Relaxed structures from a DFT study of Bi on Si's site next to interstitial N in Si (Fd-3m)

They can include metastable forms, forms that only their symmetry keeps from distorting, and reference structures, such as a clean host or a free molecule. Many lattices were held, and may come from another functional. Learned potentials proposed many of the starting structures, and made any amorphous part.

A supercell with the defect (1 Bi, 1 N and 215 Si atoms, charge +2), relaxed in r2SCAN:
217
Lattice="16.3327 0 0 0 0 16.3327 0 -16.3327 0" pbc="T T T"
Si 11.559 -15.651 0.686
Si 0.686 -15.641 0.695
Si 6.155 -15.64 0.685
Si 3.422 -12.899 0.701
Si 8.848 -12.928 0.676
Si 14.288 -12.921 0.686
Si 0.682 -10.196 0.684
Si 6.127 -10.205 0.681
Si 11.566 -10.21 0.676
Si 3.402 -7.486 0.681
Si 8.842 -7.489 0.682
Si 14.277 -7.518 0.686
Si 0.676 -4.779 0.698
Si 6.125 -4.764 0.681
Si 11.538 -4.785 0.699
Si 3.417 -2.039 0.698
Si 8.829 -2.044 0.685
Si 14.278 -2.048 0.696
Si 4.791 -14.275 2.034
Si 10.201 -14.287 2.04
Si 15.651 -14.278 2.039
Si 7.489 -11.567 2.039
Si 12.926 -11.561 2.042
Si 2.052 -11.538 2.038
Si 4.766 -8.844 2.041
Si 10.206 -8.849 2.04
Si 15.649 -8.849 2.044
Si 12.915 -6.151 2.034
Si 2.044 -6.132 2.047
Si 7.483 -6.126 2.041
Si 4.772 -3.405 2.047
Si 10.178 -3.412 2.034
Si 15.646 -3.41 2.042
Si 2.049 -0.674 2.041
Si 7.486 -0.678 2.045
Si 12.918 -0.679 2.04
Si 3.423 -15.638 3.377
Si 8.834 -15.646 3.395
Si 14.279 -15.64 3.385
Si 0.682 -12.897 3.373
Si 6.134 -12.921 3.41
Si 11.559 -12.921 3.392
Si 3.408 -10.196 3.409
Si 8.846 -10.208 3.402
Si 14.284 -10.196 3.397
Si 0.679 -7.493 3.4
Si 6.124 -7.486 3.402
Si 11.56 -7.496 3.41
Si 3.406 -4.768 3.398
Si 8.839 -4.769 3.407
Si 14.276 -4.785 3.378
Si 0.677 -2.038 3.384
Si 6.131 -2.041 3.401
Si 11.535 -2.044 3.372
Si 12.92 -14.28 4.741
Si 2.071 -14.242 4.698
Si 15.656 -11.542 4.737
Si 15.636 -6.141 4.742
Si 2.038 -3.398 4.737
Si 12.882 -3.431 4.699
Si 4.78 -0.663 4.742
Si 10.181 -0.683 4.736
Si 15.645 -0.672 4.727
Si 7.49 -14.286 4.769
Si 4.772 -11.557 4.763
Si 10.206 -11.566 4.764
Si 2.039 -8.847 4.765
Si 7.485 -8.845 4.761
Si 12.926 -8.849 4.77
Si 4.763 -6.124 4.763
Si 10.2 -6.13 4.764
Si 7.489 -3.399 4.763
Si 0.693 -15.586 6.02
Si 14.224 -2.054 6.017
Si 6.127 -15.649 6.126
Si 11.525 -15.637 6.07
Si 3.408 -12.918 6.116
Si 8.851 -12.926 6.13
Si 14.275 -12.887 6.071
Si 0.679 -10.207 6.126
Si 6.129 -10.202 6.127
Si 11.564 -10.211 6.129
Si 3.406 -7.492 6.118
Si 8.842 -7.49 6.126
Si 14.288 -7.487 6.128
Si 0.678 -4.775 6.076
Si 6.135 -4.768 6.113
Si 11.56 -4.768 6.119
Si 3.414 -2.039 6.077
Si 8.846 -2.041 6.126
Si 15.674 -14.217 7.382
Si 15.554 -3.453 7.359
Si 12.858 -0.703 7.38
Si 2.099 -0.58 7.361
Si 4.768 -14.278 7.479
Si 10.213 -14.294 7.483
Si 2.046 -11.568 7.483
Si 7.489 -11.566 7.485
Si 12.933 -11.573 7.483
Si 4.762 -8.845 7.487
Si 10.206 -8.848 7.485
Si 15.649 -8.849 7.486
Si 2.011 -6.141 7.455
Si 7.486 -6.123 7.487
Si 12.922 -6.126 7.483
Si 4.784 -3.372 7.451
Si 10.208 -3.406 7.484
Si 7.489 -0.676 7.485
Si 0.352 -1.708 8.384
Si 14.365 -15.725 8.578
Si 3.461 -4.818 8.725
Si 8.852 -15.65 8.847
Si 3.403 -15.634 8.848
Si 11.643 -13.005 8.845
Si 0.669 -12.925 8.836
Si 6.129 -12.924 8.847
Si 3.404 -10.208 8.847
Si 8.871 -10.231 8.846
Si 14.289 -10.213 8.847
Si 6.126 -7.487 8.844
Si 11.564 -7.489 8.848
Si 8.847 -4.765 8.847
Si 11.565 -2.03 8.836
Si 0.676 -7.492 8.852
Si 14.278 -4.76 8.851
Si 6.131 -2.038 8.85
N 15.565 -0.592 9.112
Si 13.065 -14.426 10.179
Si 2.038 -14.278 10.199
Si 7.507 -14.272 10.203
Si 4.766 -11.567 10.207
Si 10.252 -11.615 10.194
Si 15.654 -11.57 10.207
Si 2.041 -8.851 10.207
Si 7.498 -8.858 10.206
Si 12.91 -8.869 10.204
Si 15.602 -6.165 10.202
Si 4.757 -6.118 10.22
Si 10.206 -6.127 10.208
Si 7.49 -3.402 10.207
Si 12.917 -3.398 10.2
Bi 1.828 -3.197 10.195
Si 10.209 -0.682 10.206
Si 4.803 -0.631 10.198
Si 15.734 -0.767 10.804
Si 11.603 -15.68 11.556
Si 6.154 -15.62 11.573
Si 14.319 -12.967 11.556
Si 3.404 -12.926 11.572
Si 8.873 -12.933 11.565
Si 0.679 -10.21 11.569
Si 6.13 -10.21 11.568
Si 11.569 -10.237 11.565
Si 3.396 -7.491 11.567
Si 8.848 -7.491 11.568
Si 14.256 -7.517 11.575
Si 6.129 -4.759 11.567
Si 11.564 -4.766 11.573
Si 8.849 -2.042 11.569
Si 0.512 -4.9 11.727
Si 3.532 -1.876 11.719
Si 0.809 -15.563 11.755
Si 14.197 -2.168 11.757
Si 4.774 -14.279 12.935
Si 10.237 -14.301 12.913
Si 2.043 -11.564 12.931
Si 7.502 -11.569 12.921
Si 12.94 -11.6 12.913
Si 10.207 -8.865 12.92
Si 15.648 -8.854 12.927
Si 4.769 -8.846 12.928
Si 7.485 -6.13 12.928
Si 12.916 -6.136 12.937
Si 10.202 -3.405 12.932
Si 7.492 -0.677 12.927
Si 15.643 -14.253 13.016
Si 2.053 -6.154 12.968
Si 4.791 -3.414 12.965
Si 12.887 -0.672 13.02
Si 15.612 -3.465 13.095
Si 2.104 -0.643 13.096
Si 8.862 -15.651 14.278
Si 14.288 -15.652 14.338
Si 0.701 -12.898 14.335
Si 6.138 -12.918 14.286
Si 11.572 -12.935 14.288
Si 3.406 -10.205 14.289
Si 8.847 -10.209 14.291
Si 14.288 -10.225 14.277
Si 0.666 -7.506 14.31
Si 6.124 -7.486 14.291
Si 11.555 -7.502 14.288
Si 3.396 -4.759 14.308
Si 8.843 -4.768 14.29
Si 11.533 -2.062 14.337
Si 6.143 -2.032 14.307
Si 3.46 -15.598 14.386
Si 14.234 -4.823 14.387
Si 0.688 -2.051 14.355
Si 7.501 -14.287 15.636
Si 4.774 -11.56 15.647
Si 10.208 -11.57 15.648
Si 12.926 -8.863 15.637
Si 10.198 -6.136 15.647
Si 2.054 -14.257 15.699
Si 12.918 -14.28 15.673
Si 15.647 -11.551 15.669
Si 2.045 -8.851 15.655
Si 7.486 -8.847 15.652
Si 15.649 -6.158 15.69
Si 4.766 -6.127 15.654
Si 2.052 -3.414 15.693
Si 7.489 -3.407 15.655
Si 12.896 -3.415 15.699
Si 4.797 -0.679 15.689
Si 10.186 -0.676 15.671
Si 15.65 -0.679 15.689
